Relaxed point defects in Cu2AlGaO4 (P-3m1)

Each is one defect in a periodic cell, named by the atoms that it adds and removes. Nearby atoms may have rearranged, and its site needn't be the most stable one. Unless it was free, the lattice is the bulk crystal's, which may come from another functional.

N in place of one O atom (Al23Cu46Ga23NO91, charge -1), relaxed in r2SCAN:
184
Lattice="11.6198 5.0315 0 -2.905 5.0315 -11.3751 -4.3574 12.5788 0" pbc="T T T"
Al 1.449 7.546 -11.373
Al -0.004 10.062 -11.373
Al 2.902 10.062 -11.372
Al 1.453 12.579 -11.372
Al 0.002 15.095 -11.373
Al 2.907 15.095 -11.374
Al -1.451 17.61 -11.373
Al -0.001 20.127 -11.373
O -2.907 6.708 -10.458
O 0 6.706 -10.437
O -1.455 9.226 -10.436
O 1.451 9.224 -10.432
O 4.355 9.224 -10.431
O 7.258 9.224 -10.439
O -2.905 11.744 -10.434
O -0.001 11.742 -10.432
O 2.905 11.739 -10.431
O 5.807 11.74 -10.44
O -4.355 14.256 -10.435
O -1.452 14.257 -10.435
O 1.454 14.257 -10.43
O 4.359 14.255 -10.434
O 7.262 14.257 -10.439
O -5.809 16.771 -10.438
O -2.902 16.77 -10.432
O 0.003 16.773 -10.432
O 2.906 16.774 -10.434
O 5.811 16.773 -10.434
O -1.452 19.287 -10.431
O 1.454 19.287 -10.435
O 4.356 19.287 -10.436
Cu -1.439 4.189 -8.578
Cu -2.906 6.71 -8.584
Cu 0.014 6.699 -8.576
Cu 2.908 6.71 -8.57
Cu -1.454 9.238 -8.576
Cu 1.452 9.22 -8.571
Cu 4.356 9.225 -8.568
Cu 7.245 9.221 -8.577
Cu -2.905 11.742 -8.572
Cu -0.003 11.738 -8.572
Cu 2.902 11.737 -8.57
Cu 5.794 11.73 -8.578
Cu -4.362 14.254 -8.575
Cu -1.459 14.256 -8.575
Cu 1.451 14.254 -8.571
Cu 4.364 14.253 -8.574
Cu 7.271 14.273 -8.578
Cu -2.906 16.772 -8.571
Cu 0.004 16.775 -8.573
Cu 2.912 16.774 -8.574
Cu 5.814 16.77 -8.573
Cu 1.456 19.292 -8.573
Cu 4.356 19.288 -8.576
N -2.905 6.711 -6.769
O -1.418 4.157 -6.729
O 0.051 6.697 -6.726
O 2.915 6.707 -6.716
O 5.806 6.7 -6.719
O 1.458 9.228 -6.719
O 4.348 9.22 -6.713
O 7.224 9.188 -6.727
O -1.437 9.275 -6.726
O 2.895 11.743 -6.717
O 5.758 11.729 -6.727
O -2.903 11.751 -6.716
O 0.005 11.751 -6.719
O -4.354 14.25 -6.722
O -1.45 14.258 -6.722
O 1.452 14.259 -6.718
O 4.35 14.262 -6.721
O 7.249 14.308 -6.728
O -2.895 16.767 -6.716
O 0.003 16.771 -6.719
O 2.905 16.772 -6.72
O 5.806 16.779 -6.72
O 4.356 19.281 -6.723
Ga -1.493 7.526 -5.762
Ga 8.713 10.111 -5.765
Ga 7.303 12.558 -5.764
Ga -1.455 2.523 -5.687
Ga -0.006 5.035 -5.679
Ga 2.904 5.032 -5.684
Ga 1.447 7.546 -5.681
Ga 4.358 7.547 -5.683
Ga 7.265 7.553 -5.685
Ga -2.902 10.061 -5.677
Ga -0.002 10.059 -5.684
Ga 2.902 10.062 -5.685
Ga 5.811 10.065 -5.677
Ga -4.356 12.582 -5.687
Ga -1.45 12.58 -5.687
Ga 1.453 12.577 -5.686
Ga 4.362 12.579 -5.684
Ga -2.907 15.095 -5.689
Ga -0.001 15.095 -5.687
Ga 2.908 15.094 -5.689
Ga 5.816 15.091 -5.684
Ga 1.456 17.613 -5.687
Ga 4.362 17.613 -5.689
O 0.011 3.343 -4.651
O 7.266 5.869 -4.652
O -0.018 8.377 -4.675
O 8.714 8.406 -4.679
O -2.899 13.421 -4.653
O 0.005 13.423 -4.652
O 2.904 13.42 -4.651
O 5.825 13.409 -4.677
O -1.446 15.93 -4.653
O 1.456 15.934 -4.654
O 4.357 15.934 -4.653
O 5.81 18.455 -4.653
O -1.424 5.853 -4.637
O 1.467 5.864 -4.647
O 4.361 5.864 -4.649
O -2.906 8.423 -4.636
O 2.901 8.383 -4.648
O 5.799 8.372 -4.646
O -1.445 10.92 -4.648
O 1.449 10.902 -4.649
O 4.339 10.899 -4.647
O 7.23 10.885 -4.637
O 7.259 15.952 -4.649
Cu 0.001 3.358 -2.803
Cu 2.904 3.352 -2.8
Cu -1.445 5.866 -2.802
Cu 1.449 5.869 -2.798
Cu 4.354 5.867 -2.797
Cu 7.264 5.874 -2.8
Cu -2.909 8.401 -2.801
Cu -0.021 8.377 -2.82
Cu 2.902 8.387 -2.798
Cu 5.812 8.385 -2.797
Cu 8.713 8.41 -2.823
Cu -1.446 10.906 -2.799
Cu 1.455 10.902 -2.798
Cu 4.358 10.902 -2.798
Cu 7.251 10.895 -2.801
Cu -2.897 13.419 -2.803
Cu 0.005 13.418 -2.799
Cu 2.906 13.42 -2.799
Cu 5.824 13.408 -2.821
Cu 1.449 15.933 -2.799
Cu 4.354 15.932 -2.801
Cu 7.264 15.938 -2.801
Cu 5.81 18.456 -2.804
O 0.001 8.388 -0.952
O 8.711 8.388 -0.956
O 5.81 13.418 -0.953
O -0.001 3.359 -0.947
O 2.906 3.355 -0.943
O 5.807 3.353 -0.94
O -1.454 5.875 -0.942
O 1.452 5.874 -0.941
O 4.355 5.87 -0.938
O 7.257 5.868 -0.942
O 10.162 5.868 -0.948
O -2.905 8.387 -0.941
O 2.906 8.387 -0.939
O 5.808 8.385 -0.938
O -1.449 10.901 -0.942
O 1.456 10.902 -0.94
O 4.359 10.902 -0.939
O 7.262 10.902 -0.94
O -2.901 13.416 -0.947
O 0.004 13.416 -0.941
O 2.905 13.417 -0.94
O 4.352 15.931 -0.943
O 7.262 15.932 -0.944
Al -0.001 0.001 -0.002
Al 1.449 2.515 -0.001
Al -0.002 5.033 -0.002
Al 8.714 5.032 -0.002
Al -1.452 7.549 -0.004
Al 1.45 7.549 -0.003
Al 7.264 7.547 -0.002
Al 10.165 7.549 -0.006
Al -2.905 10.065 -0.001
Al 0.001 10.062 -0.004
Al 8.717 10.062 -0.004
Al -1.453 12.578 -0.001
Al 4.361 12.58 -0.003
Al 7.264 12.58 -0.004
Al 5.81 15.095 -0.005
